Relaxed surfaces of CaZrPd2 (P4/mmm)

Miller indices refer to the conventional cell with roughly a = 3.4 Å, c = 7.1 Å. A slab's termination, or an adsorbate's site, needn't be the most stable one. Unless it was free, the lattice is the bulk crystal's, which may come from another functional.

A (001) slab with Ca beyond the crystal's formula (3 Ca, 4 Pd and 2 Zr atoms), relaxed in r2SCAN:
9
Lattice="3.3945 0 0 0 3.3945 0 0 0 29.3263" pbc="T T F"
Ca 0 0 7.652
Pd 1.697 1.697 9.522
Zr 0 0 11.092
Pd 1.697 1.697 12.5
Ca 0 0 14.663
Pd 1.697 1.697 16.826
Zr 0 0 18.234
Pd 1.697 1.697 19.805
Ca 0 0 21.674

A (001) slab with Ca3Pd2 beyond the crystal's formula (4 Ca, 4 Pd and 1 Zr atoms), relaxed in r2SCAN:
9
Lattice="3.3945 0 0 0 3.3945 0 0 0 29.3263" pbc="T T F"
Ca 0 0 7.537
Pd 1.697 1.697 9.182
Ca 0 0 11.093
Pd 1.697 1.697 13.195
Zr 0 0 14.663
Pd 1.697 1.697 16.131
Ca 0 0 18.233
Pd 1.697 1.697 20.145
Ca 0 0 21.789

A (001) slab with Ca4Pd2 beyond the crystal's formula (6 Ca, 6 Pd and 2 Zr atoms), relaxed in r2SCAN:
14
Lattice="4.8006 0 0 0 4.8006 0 0 0 26.4073" pbc="T T F"
Ca 2.4 0 6.868
Pd 0 2.4 7.845
Ca 0 0 9.674
Ca 2.4 2.4 9.674
Pd 2.4 0 11.72
Pd 0 2.4 11.751
Zr 0 0 13.204
Zr 2.4 2.4 13.204
Pd 2.4 0 14.687
Pd 0 2.4 14.656
Ca 0 0 16.733
Ca 2.4 2.4 16.733
Pd 0 2.4 18.562
Ca 2.4 0 19.539

A (001) slab with Pd2 beyond the crystal's formula (4 Ca, 10 Pd and 4 Zr atoms), relaxed in r2SCAN:
18
Lattice="4.8006 0 0 0 4.8006 0 0 0 29.3263" pbc="T T F"
Ca 2.4 2.4 7.728
Pd 0 0 8.225
Pd 2.4 0 9.632
Pd 0 2.4 9.632
Zr 0 0 10.974
Zr 2.4 2.4 11.156
Pd 2.4 0 12.549
Pd 0 2.4 12.549
Ca 0 0 14.663
Ca 2.4 2.4 14.663
Pd 2.4 0 16.778
Pd 0 2.4 16.778
Zr 2.4 2.4 18.171
Zr 0 0 18.353
Pd 2.4 0 19.694
Pd 0 2.4 19.694
Pd 0 0 21.102
Ca 2.4 2.4 21.599

A (001) slab (4 Ca, 8 Pd and 4 Zr atoms), relaxed in r2SCAN:
16
Lattice="4.8006 0 0 0 4.8006 0 0 0 29.3263" pbc="T T F"
Ca 0 0 7.818
Pd 2.4 0 9.635
Pd 0 2.4 9.635
Zr 2.4 2.4 10.99
Zr 0 0 11.156
Pd 2.4 0 12.542
Pd 0 2.4 12.542
Ca 0 0 14.663
Ca 2.4 2.4 14.663
Pd 2.4 0 16.784
Pd 0 2.4 16.784
Zr 0 0 18.171
Zr 2.4 2.4 18.337
Pd 2.4 0 19.692
Pd 0 2.4 19.692
Ca 0 0 21.508
